Relaxed surfaces of Pr2NiO4 (I4/mmm)

Miller indices refer to the conventional cell with roughly a = 3.8 Å, c = 12.5 Å. A slab's termination, or an adsorbate's site, needn't be the most stable one. Unless it was free, the lattice is the bulk crystal's, which may come from another functional.

A (101) slab (6 Ni, 24 O and 12 Pr atoms), relaxed in r2SCAN with the first 14 atoms held:
42
Lattice="6.7863 0 0 2.1708 7.3622 0 0 0 25.9155" pbc="T T F"
Ni 5.701 0.319 11.447
O 6.244 2.16 11.447
Ni 6.786 4 11.447
O 7.329 5.841 11.447
O 2.009 3.408 12.093
O 3.094 7.089 12.093
Pr 4.158 2.774 12.785
Pr 5.243 6.455 12.785
O 5.158 0.479 13.281
O 6.244 4.16 13.281
Pr 7.244 1.864 13.777
Pr 8.329 5.545 13.777
O 2.606 1.231 14.468
O 3.692 4.912 14.468
O 7.177 1.885 7.816
Ni 1.345 3.605 7.835
O 8.262 5.567 7.816
Ni 2.431 7.286 7.835
O 2.99 3.119 8.862
O 4.075 6.8 8.862
Pr 5.202 2.468 9.258
Pr 6.288 6.149 9.258
O 6.031 0.223 9.493
O 7.117 3.904 9.493
Pr 1.569 1.537 10.092
Pr 2.655 5.218 10.092
O 3.714 0.904 10.889
O 4.799 4.585 10.889
O 5.114 2.492 15.118
O 6.2 6.173 15.118
Ni 4.572 0.651 15.171
Ni 5.657 4.332 15.171
O 6.614 0.049 15.588
O 7.699 3.73 15.588
Pr 3.011 3.112 16.482
Pr 4.097 6.793 16.482
Pr 6.254 2.155 17.202
Pr 7.34 5.836 17.202
O 4.362 0.713 17.281
O 5.447 4.394 17.281
O 1.577 1.534 17.518
O 2.663 5.215 17.518

A (103) slab (8 Ni, 32 O and 16 Pr atoms), relaxed in r2SCAN with the first 22 atoms held:
56
Lattice="7.6755 0 0 1.9177 8.4751 0 0 0 26.8264" pbc="T T F"
Pr 3.837 8.407 11.74
Pr 7.675 8.407 11.74
Ni 1.918 5.868 12.005
O 3.837 5.868 12.005
Ni 5.756 5.868 12.005
O 7.675 5.868 12.005
Pr 3.838 3.329 12.27
Pr 7.676 3.329 12.27
O 1.919 1.653 13.333
O 5.757 1.653 13.333
O 1.919 4.565 13.413
O 5.757 4.565 13.413
O 1.918 7.477 13.494
O 5.756 7.477 13.494
Pr 3.838 5.801 14.557
Pr 7.676 5.801 14.557
Ni 1.919 3.262 14.821
O 3.838 3.262 14.821
Ni 5.757 3.262 14.821
O 7.676 3.262 14.821
Pr 3.839 0.723 15.086
Pr 7.676 0.723 15.086
O 7.635 1.462 7.762
O 3.841 3.657 8.278
O 7.62 4.113 8.365
Pr 1.737 2.609 8.725
Pr 5.899 2.547 8.819
Ni 7.688 0.179 9.132
O 7.609 8.445 9.195
O 1.985 0.259 9.258
Ni 3.826 0.166 9.358
Pr 3.827 5.563 9.578
Pr 7.682 5.924 9.581
O 2.009 7.031 10.328
O 5.666 6.988 10.355
O 1.972 4.167 10.631
O 5.678 4.176 10.657
O 7.595 1.457 10.822
O 3.911 1.352 10.953
O 3.765 7.778 15.873
O 7.756 7.673 16.004
O 1.997 4.954 16.169
O 5.703 4.963 16.196
O 2.009 2.142 16.472
O 5.667 2.099 16.499
Pr 7.669 3.206 17.245
Pr 3.848 3.567 17.248
Ni 1.932 0.489 17.469
O 3.773 0.395 17.568
O 7.742 0.685 17.632
Ni 5.746 0.476 17.695
Pr 1.776 6.583 18.007
Pr 5.939 6.521 18.101
O 7.731 5.017 18.462
O 3.834 5.473 18.549
O 7.716 7.668 19.065

A (110) slab (4 Ni, 16 O and 8 Pr atoms), relaxed in r2SCAN with the first 12 atoms held:
28
Lattice="5.428 0 0 -2.714 6.22 0 0 0 26.4137" pbc="T T F"
Ni 2.714 0 11.85
Pr 0 1.684 11.85
O 2.714 2.192 11.85
O 0 4.028 11.85
Pr 2.714 4.536 11.85
O 1.357 0 13.207
O 4.071 0 13.207
Ni 0 0 14.564
Pr 2.714 1.684 14.564
O 0 2.192 14.564
O 2.714 4.028 14.564
Pr 0 4.536 14.564
O 3.527 0 8.003
Ni 5.251 0 9.035
Pr 2.76 1.737 9.289
O -0.053 2.116 9.338
O 2.661 4.104 9.338
Pr 0.046 4.483 9.289
O 1.389 0 10.335
O 4.145 0 10.607
O 1.431 0 15.807
O 4.103 0 16.079
Pr 0.047 1.737 17.125
O 2.66 2.116 17.076
O -0.054 4.104 17.076
Pr 2.761 4.483 17.125
Ni 2.537 0 17.378
O 0.813 0 18.411

A (314) slab (10 Ni, 40 O and 20 Pr atoms, net moment 1.1 μB), relaxed in r2SCAN with the first 27 atoms held:
70
Lattice="6.7863 0 0 2.1708 11.9396 0 0 0 27.5339" pbc="T T F"
O 2.606 8.159 11.839
Pr 1.987 2.104 12.024
O 4.073 3.575 12.071
Pr 6.159 5.046 12.118
O 5.158 9.545 12.071
O 7.71 10.931 12.303
Ni 4.616 7.794 12.636
O 1.521 4.656 12.97
O 2.987 0.072 13.202
Pr 5.073 1.543 13.248
O 4.073 6.042 13.202
Pr 3.072 10.541 13.155
O 6.625 7.428 13.433
Ni 3.53 4.29 13.767
O 0.436 1.153 14.101
O 2.987 2.539 14.332
Pr 1.987 7.038 14.285
O 4.073 8.509 14.332
Pr 6.159 9.98 14.379
O 5.539 3.925 14.564
Ni 2.445 0.787 14.898
O 8.307 9.589 15.231
Pr 0.902 3.534 15.416
O 2.987 5.006 15.463
Pr 5.073 6.477 15.51
O 4.073 10.975 15.463
O 4.454 0.422 15.694
O 0.86 1.204 8.298
O 5.053 1.972 8.644
O 5.908 8.031 8.663
Pr 2.994 0.868 8.879
Pr 7.01 3.314 8.914
Ni 5.925 6.369 9.31
O 2.09 9.726 9.373
O 6.102 10.737 9.592
O 5.074 4.682 9.701
Pr 6.206 0.023 9.799
O 2.433 3.161 9.876
Pr 4.222 9.171 9.871
O 7.59 5.966 10.249
Ni 4.533 2.901 10.302
Pr 7.365 8.631 10.705
Pr 2.984 5.498 10.95
O 4.979 6.992 10.898
O 3.714 11.817 10.905
O 4.121 1.174 11.044
O 6.57 2.624 11.186
Ni 5.727 11.307 11.472
Ni 3.527 9.232 16.086
Pr 6.575 0.066 16.362
O 7.28 6.046 16.415
Pr 4.074 3.078 16.57
O 2.996 7.445 16.565
O 2.082 1.449 16.718
O 5.537 8.857 16.729
O 6.273 2.483 17.217
Ni 2.556 5.654 17.266
O 4.639 5.361 17.69
Pr 7.691 8.496 17.706
Pr 5.19 11.326 17.668
O 1.868 3.831 17.771
O 3.197 9.844 18.105
Ni 1.14 2.06 18.298
O 7.417 10.88 18.257
Pr 6.865 5.246 18.63
Pr 4.093 7.68 18.703
O 2.03 6.599 18.95
Ni 2.296 11.351 19.055
O 6.236 7.382 19.226
O 1.59 0.5 19.269

A (112) slab (12 Ni, 48 O and 24 Pr atoms), relaxed in r2SCAN with the first 34 atoms held:
84
Lattice="8.6894 0 0 1.9108 8.4767 0 0 0 30.4851" pbc="T T F"
Pr 4.595 0.2 12.082
Pr 1.206 4.439 12.082
Ni 1.695 1.356 12.755
Ni 6.995 5.594 12.755
Pr 7.485 2.511 13.428
Pr 4.096 6.749 13.428
O 0.126 0.101 13.632
O 5.426 4.339 13.632
O 2.967 0.635 13.999
O 1.272 2.754 13.999
O 8.267 4.873 13.999
O 6.572 6.993 13.999
O 5.807 1.169 14.366
O 2.417 5.408 14.366
Pr 3.748 2.997 14.569
Pr 9.048 7.236 14.569
Ni 9.538 4.153 15.243
Ni 6.148 8.391 15.243
Pr 1.338 1.07 15.916
Pr 6.638 5.308 15.916
O 7.969 2.898 16.119
O 4.579 7.136 16.119
O 3.814 1.313 16.486
O 2.12 3.432 16.486
O 9.114 5.551 16.486
O 7.42 7.67 16.486
O 4.96 3.966 16.853
O 10.26 8.205 16.853
Pr 6.291 1.556 17.057
Pr 2.901 5.794 17.057
Ni 3.391 2.711 17.73
Ni 8.691 6.95 17.73
Pr 9.18 3.867 18.403
Pr 5.791 8.105 18.403
Ni 10.257 8.202 7.991
O 8.922 7.135 8.552
Pr 5.751 1.492 8.759
Pr 2.72 5.282 8.759
O 8.236 1.314 8.935
O 3.092 7.745 8.935
O 3.776 3.02 8.953
O 6.597 3.61 9.023
O 4.972 5.642 9.023
Pr 7.274 5.817 9.55
O 4.129 0.076 9.664
Pr 2.094 1.675 9.724
O 0.982 4.011 9.664
Ni 7.981 2.878 10.128
Ni 4.563 7.153 10.128
Pr 4.979 3.982 10.974
Pr 10.252 8.198 11.001
O 6.255 1.586 11.105
O 2.922 5.754 11.105
O 9.05 2.033 11.514
O 7.457 4.197 11.489
O 5.734 6.352 11.489
O 3.973 8.381 11.514
O 3.25 2.599 11.933
O 8.597 6.874 11.953
O 1.79 1.431 18.532
O 7.136 5.707 18.552
O 4.652 1.954 18.996
O 2.929 4.109 18.996
O 10.026 6.272 18.971
O 8.323 8.401 18.971
O 7.464 2.552 19.38
O 4.131 6.72 19.38
Pr 0.134 0.108 19.484
Pr 5.407 4.324 19.511
Ni 5.824 1.153 20.357
Ni 2.405 5.428 20.357
O 9.405 4.294 20.821
Pr 8.292 6.631 20.761
O 6.257 8.23 20.821
Pr 3.112 2.488 20.935
O 5.414 2.664 21.462
O 3.789 4.696 21.462
O 6.61 5.286 21.532
O 7.294 0.56 21.55
O 2.151 6.992 21.55
Pr 7.666 3.023 21.726
Pr 4.635 6.814 21.726
O 1.464 1.17 21.933
Ni 0.129 0.103 22.494

A (114) slab (6 Ni, 24 O and 12 Pr atoms), relaxed in r2SCAN with the first 18 atoms held:
42
Lattice="5.428 0 0 -2.714 8.2547 0 0 0 27.8277" pbc="T T F"
Pr 0 3.418 11.785
O -1.357 5.579 11.869
O 1.357 5.579 11.869
Pr 2.714 7.739 11.954
O 0 8.122 12.288
Ni 2.714 4.687 12.892
O 0 1.251 13.495
Pr 2.714 1.634 13.829
O 1.357 3.795 13.914
O 4.071 3.795 13.914
Pr 0 5.956 13.998
O 2.714 6.339 14.333
Ni 0 2.903 14.936
O 0 7.722 15.54
Pr 2.714 8.105 15.874
O 1.357 2.011 15.958
O 4.071 2.011 15.958
Pr 2.714 4.172 16.043
O 4.244 1.156 7.839
Pr 0.026 3.044 8.094
O 2.289 3.246 8.476
Ni 5.385 0.111 8.834
O -0.275 4.642 9.62
Pr 2.756 1.179 9.811
O -1.397 7.429 9.758
Pr 2.73 5.1 9.86
O 1.472 7.322 9.867
O 0.135 1.669 10.171
Ni -0.015 6.462 10.755
O 2.808 2.989 11.465
O 0.094 4.601 16.363
Ni 2.699 1.128 17.072
O 2.849 5.921 17.657
O 4.186 0.268 17.96
Pr 0.016 2.49 17.968
Pr 0.042 6.411 18.017
O 1.317 0.161 18.07
O 2.439 2.948 18.208
Ni 2.671 7.479 18.993
O -0.425 4.344 19.352
Pr 2.74 4.546 19.734
O 1.53 6.434 19.988
